Relaxed structures from a DFT study of CH3N(C)CH2CNC adsorbed on Ni(111)

They can include metastable forms and reference structures, such as a clean host or a free molecule. Learned potentials proposed many of the starting structures, and made any amorphous part.

A slab (C5H5N2Ni64, net moment 36.3 μB), relaxed in rev-vdW-DF2 with the first 32 atoms held:
76
Lattice="9.8909 0 0 -4.9455 8.5658 0 0 0 22.5" pbc="T T F"
Ni 0 0 6
Ni 2.473 0 6
Ni 4.946 0 6
Ni 7.418 0 6
Ni -1.236 2.141 6
Ni 1.236 2.141 6
Ni 3.709 2.141 6
Ni 6.182 2.141 6
Ni -2.473 4.283 6
Ni 0 4.283 6
Ni 2.473 4.283 6
Ni 4.946 4.283 6
Ni -3.709 6.424 6
Ni -1.236 6.424 6
Ni 1.236 6.424 6
Ni 3.709 6.424 6
Ni 0 1.428 8.019
Ni 2.473 1.428 8.019
Ni 4.946 1.428 8.019
Ni 7.418 1.428 8.019
Ni -1.236 3.569 8.019
Ni 1.236 3.569 8.019
Ni 3.709 3.569 8.019
Ni 6.182 3.569 8.019
Ni -2.473 5.71 8.019
Ni 0 5.71 8.019
Ni 2.473 5.71 8.019
Ni 4.946 5.71 8.019
Ni -3.709 7.852 8.019
Ni -1.236 7.852 8.019
Ni 1.236 7.852 8.019
Ni 3.709 7.852 8.019
Ni 1.236 0.707 10.028
Ni 3.714 0.706 10.029
Ni 6.195 0.706 10.018
Ni 8.666 0.704 10.028
Ni 0.002 2.856 10.027
Ni 2.475 2.852 10.023
Ni 4.953 2.855 10.024
Ni 7.423 2.858 10.033
Ni -1.231 4.99 10.043
Ni 3.708 4.995 10.03
Ni -2.478 7.134 10.017
Ni 0.012 7.127 10.019
Ni 2.484 7.126 10.027
Ni 1.221 4.979 10.059
Ni 6.193 4.995 10.053
Ni 4.964 7.13 10.071
Ni 2.505 0.021 12.024
Ni 4.966 0.001 12.024
Ni 3.715 2.138 12.025
Ni 6.153 2.09 12.009
Ni 2.47 4.276 12.034
Ni 4.906 4.26 12.022
Ni 1.245 6.411 12.028
Ni 3.714 6.413 12.032
Ni -1.213 6.497 12.027
Ni 2.454 8.534 12.022
Ni 1.274 2.136 12.06
Ni 8.652 2.123 12.072
Ni 7.376 4.171 12.097
Ni 4.961 8.533 12.138
Ni 0.007 4.281 12.178
Ni -3.708 6.434 12.175
C -2.387 5.759 13.243
C -0.012 1.411 13.256
C -1.052 3.939 13.728
N -1.996 4.866 14.125
N 0.017 1.811 14.528
C -0.717 3.014 14.895
H 1.192 0.197 15.119
H 8.227 2.732 15.395
C 0.709 1.069 15.575
H -0.115 3.588 15.625
H 1.471 1.709 16.048
H -0.007 0.732 16.341

A slab (C5H5N2Ni64, net moment 36 μB), relaxed in rev-vdW-DF2 with the first 32 atoms held:
76
Lattice="9.8909 0 0 -4.9455 8.5658 0 0 0 22.5" pbc="T T F"
Ni 0 0 6
Ni 2.473 0 6
Ni 4.946 0 6
Ni 7.418 0 6
Ni -1.236 2.141 6
Ni 1.236 2.141 6
Ni 3.709 2.141 6
Ni 6.182 2.141 6
Ni -2.473 4.283 6
Ni 0 4.283 6
Ni 2.473 4.283 6
Ni 4.946 4.283 6
Ni -3.709 6.424 6
Ni -1.236 6.424 6
Ni 1.236 6.424 6
Ni 3.709 6.424 6
Ni 0 1.428 8.019
Ni 2.473 1.428 8.019
Ni 4.946 1.428 8.019
Ni 7.418 1.428 8.019
Ni -1.236 3.569 8.019
Ni 1.236 3.569 8.019
Ni 3.709 3.569 8.019
Ni 6.182 3.569 8.019
Ni -2.473 5.71 8.019
Ni 0 5.71 8.019
Ni 2.473 5.71 8.019
Ni 4.946 5.71 8.019
Ni -3.709 7.852 8.019
Ni -1.236 7.852 8.019
Ni 1.236 7.852 8.019
Ni 3.709 7.852 8.019
Ni 1.245 0.715 10.019
Ni 3.712 0.722 10.005
Ni 6.193 0.709 10.026
Ni 8.658 0.704 10.041
Ni 0.006 2.86 10.026
Ni 2.485 2.859 10.024
Ni -1.234 4.99 10.033
Ni 1.246 5.011 10.049
Ni 3.716 4.989 10.007
Ni 6.177 4.982 10.047
Ni -2.458 7.133 10.029
Ni 0.018 7.13 10.05
Ni 2.472 7.135 10.034
Ni 4.955 7.13 10.026
Ni 4.956 2.849 10.053
Ni 7.409 2.841 10.054
Ni 0.065 0 12.017
Ni 1.24 2.133 12.022
Ni 3.685 2.119 12.021
Ni -1.193 2.16 12.025
Ni -2.459 4.272 12.04
Ni 0.008 4.285 12.032
Ni -3.666 6.424 12.024
Ni -1.231 6.4 12.036
Ni -2.477 8.557 12.023
Ni -0.066 8.551 12.018
Ni 2.46 4.248 12.055
Ni 4.971 4.262 12.138
Ni 3.743 6.431 12.051
Ni 2.582 8.545 12.099
Ni 6.19 2.148 12.171
Ni 1.248 6.423 12.187
C 6.088 0.672 13.233
C 3.718 5.021 13.24
C 2.03 7.188 13.747
N 1.686 8.459 14.149
N 3.37 5.203 14.518
C 2.696 6.439 14.895
H 4.219 3.395 15.107
H 3.422 7.121 15.379
C 3.721 4.256 15.568
H 1.917 6.203 15.645
H 2.811 3.921 16.091
H 4.404 4.725 16.295

A slab (C5H5N2Ni64, net moment 36 μB), relaxed in rev-vdW-DF2 with the first 32 atoms held:
76
Lattice="9.8909 0 0 -4.9455 8.5658 0 0 0 22.5" pbc="T T F"
Ni 0 0 6
Ni 2.473 0 6
Ni 4.946 0 6
Ni 7.418 0 6
Ni -1.236 2.141 6
Ni 1.236 2.141 6
Ni 3.709 2.141 6
Ni 6.182 2.141 6
Ni -2.473 4.283 6
Ni 0 4.283 6
Ni 2.473 4.283 6
Ni 4.946 4.283 6
Ni -3.709 6.424 6
Ni -1.236 6.424 6
Ni 1.236 6.424 6
Ni 3.709 6.424 6
Ni 0 1.428 8.019
Ni 2.473 1.428 8.019
Ni 4.946 1.428 8.019
Ni 7.418 1.428 8.019
Ni -1.236 3.569 8.019
Ni 1.236 3.569 8.019
Ni 3.709 3.569 8.019
Ni 6.182 3.569 8.019
Ni -2.473 5.71 8.019
Ni 0 5.71 8.019
Ni 2.473 5.71 8.019
Ni 4.946 5.71 8.019
Ni -3.709 7.852 8.019
Ni -1.236 7.852 8.019
Ni 1.236 7.852 8.019
Ni 3.709 7.852 8.019
Ni 1.251 0.708 10.029
Ni 3.727 0.706 10.05
Ni 6.181 0.711 10.034
Ni 8.664 0.705 10.026
Ni 7.422 2.845 10.041
Ni 0.009 2.856 10.019
Ni 2.475 2.863 10.005
Ni 4.957 2.85 10.026
Ni -1.23 5.002 10.026
Ni 1.249 5 10.024
Ni -2.47 7.131 10.033
Ni 2.48 7.13 10.007
Ni 4.941 7.123 10.047
Ni 0.009 7.153 10.049
Ni 3.72 4.99 10.053
Ni 6.173 4.983 10.054
Ni 0.043 0 12.024
Ni -1.171 2.141 12.017
Ni 1.232 2.133 12.023
Ni 3.643 2.127 12.018
Ni -2.429 4.301 12.025
Ni 0.004 4.275 12.022
Ni 2.449 4.26 12.021
Ni -3.695 6.413 12.04
Ni -1.228 6.427 12.032
Ni -2.468 8.542 12.036
Ni 7.452 0.006 12.051
Ni 6.291 2.121 12.099
Ni 1.223 6.389 12.055
Ni 3.735 6.403 12.138
Ni 4.953 4.289 12.171
Ni 0.011 8.564 12.187
C 4.852 2.814 13.233
C 2.482 7.162 13.24
C 5.739 0.763 13.747
N 5.395 2.035 14.149
N 2.133 7.343 14.517
C 6.406 0.014 14.895
H 2.978 5.533 15.106
H 7.133 0.696 15.378
C 2.481 6.395 15.568
H 0.682 8.345 15.646
H 1.57 6.061 16.089
H 3.164 6.862 16.295

A slab (C5H5N2Ni64, net moment 36.3 μB), relaxed in rev-vdW-DF2 with the first 32 atoms held:
76
Lattice="9.8909 0 0 -4.9455 8.5658 0 0 0 22.5" pbc="T T F"
Ni 0 0 6
Ni 2.473 0 6
Ni 4.946 0 6
Ni 7.418 0 6
Ni -1.236 2.141 6
Ni 1.236 2.141 6
Ni 3.709 2.141 6
Ni 6.182 2.141 6
Ni -2.473 4.283 6
Ni 0 4.283 6
Ni 2.473 4.283 6
Ni 4.946 4.283 6
Ni -3.709 6.424 6
Ni -1.236 6.424 6
Ni 1.236 6.424 6
Ni 3.709 6.424 6
Ni 0 1.428 8.019
Ni 2.473 1.428 8.019
Ni 4.946 1.428 8.019
Ni 7.418 1.428 8.019
Ni -1.236 3.569 8.019
Ni 1.236 3.569 8.019
Ni 3.709 3.569 8.019
Ni 6.182 3.569 8.019
Ni -2.473 5.71 8.019
Ni 0 5.71 8.019
Ni 2.473 5.71 8.019
Ni 4.946 5.71 8.019
Ni -3.709 7.852 8.019
Ni -1.236 7.852 8.019
Ni 1.236 7.852 8.019
Ni 3.709 7.852 8.019
Ni 1.236 0.707 10.028
Ni 3.713 0.706 10.03
Ni 6.194 0.706 10.018
Ni 8.665 0.704 10.028
Ni 0.002 2.856 10.027
Ni 2.474 2.852 10.023
Ni 4.952 2.855 10.024
Ni 7.422 2.859 10.032
Ni -1.231 4.99 10.044
Ni 3.708 4.995 10.03
Ni -2.479 7.134 10.017
Ni 0.012 7.127 10.019
Ni 2.484 7.126 10.027
Ni 1.221 4.978 10.059
Ni 6.192 4.995 10.053
Ni 4.964 7.13 10.071
Ni 2.505 0.021 12.024
Ni 4.965 0.001 12.024
Ni 3.715 2.138 12.025
Ni 6.153 2.09 12.009
Ni 2.469 4.275 12.034
Ni 4.906 4.26 12.022
Ni 1.244 6.41 12.028
Ni 3.713 6.413 12.031
Ni -1.213 6.497 12.027
Ni 2.454 8.534 12.022
Ni 1.273 2.136 12.062
Ni 8.651 2.123 12.068
Ni 7.376 4.171 12.098
Ni 4.96 8.533 12.137
Ni 0.006 4.28 12.18
Ni -3.709 6.434 12.174
C -2.388 5.761 13.243
C -0.016 1.411 13.255
C -1.057 3.939 13.729
N -1.999 4.868 14.126
N 0.004 1.807 14.529
C -0.733 3.009 14.894
H 1.162 0.183 15.126
H 8.207 2.725 15.385
C 0.661 1.044 15.583
H -0.138 3.579 15.633
H 1.403 1.675 16.097
H -0.081 0.688 16.316

A slab (C5H5N2Ni64, net moment 36 μB), relaxed in rev-vdW-DF2 with the first 32 atoms held:
76
Lattice="9.8909 0 0 -4.9455 8.5658 0 0 0 22.5" pbc="T T F"
Ni 0 0 6
Ni 2.473 0 6
Ni 4.946 0 6
Ni 7.418 0 6
Ni -1.236 2.141 6
Ni 1.236 2.141 6
Ni 3.709 2.141 6
Ni 6.182 2.141 6
Ni -2.473 4.283 6
Ni 0 4.283 6
Ni 2.473 4.283 6
Ni 4.946 4.283 6
Ni -3.709 6.424 6
Ni -1.236 6.424 6
Ni 1.236 6.424 6
Ni 3.709 6.424 6
Ni 0 1.428 8.019
Ni 2.473 1.428 8.019
Ni 4.946 1.428 8.019
Ni 7.418 1.428 8.019
Ni -1.236 3.569 8.019
Ni 1.236 3.569 8.019
Ni 3.709 3.569 8.019
Ni 6.182 3.569 8.019
Ni -2.473 5.71 8.019
Ni 0 5.71 8.019
Ni 2.473 5.71 8.019
Ni 4.946 5.71 8.019
Ni -3.709 7.852 8.019
Ni -1.236 7.852 8.019
Ni 1.236 7.852 8.019
Ni 3.709 7.852 8.019
Ni 6.182 0.716 10.023
Ni 8.661 0.719 10.026
Ni 0.01 2.847 10.032
Ni 2.488 2.842 10.047
Ni 4.95 2.846 10.007
Ni 7.422 2.869 10.049
Ni 1.233 4.991 10.028
Ni 3.71 4.989 10.026
Ni 6.194 4.994 10.033
Ni -2.473 7.133 10.026
Ni 0.008 7.144 10.005
Ni 2.476 7.139 10.018
Ni 4.953 7.131 10.04
Ni 1.258 0.702 10.055
Ni 3.711 0.706 10.054
Ni -1.242 4.987 10.052
Ni 9.868 0.021 12.025
Ni -1.226 2.144 12.032
Ni 1.242 2.132 12.04
Ni 0.013 4.259 12.036
Ni 2.448 4.285 12.024
Ni 4.933 4.287 12.047
Ni -1.153 6.411 12.021
Ni 1.259 6.414 12.022
Ni 3.664 6.426 12.017
Ni 0.045 8.541 12.02
Ni 2.489 8.558 12.022
Ni 3.703 2.121 12.139
Ni 6.212 2.109 12.053
Ni 6.093 6.404 12.098
Ni 2.488 0.004 12.171
Ni -2.465 4.282 12.19
C 4.957 2.881 13.24
C -2.365 7.096 13.237
C 6.649 5.045 13.753
N -2.907 6.319 14.153
N 5.299 3.064 14.519
C 5.976 4.297 14.898
H 4.428 1.267 15.11
H 5.249 4.981 15.38
C 4.925 2.128 15.572
H 6.752 4.059 15.651
H 5.823 1.792 16.113
H 4.233 2.609 16.283
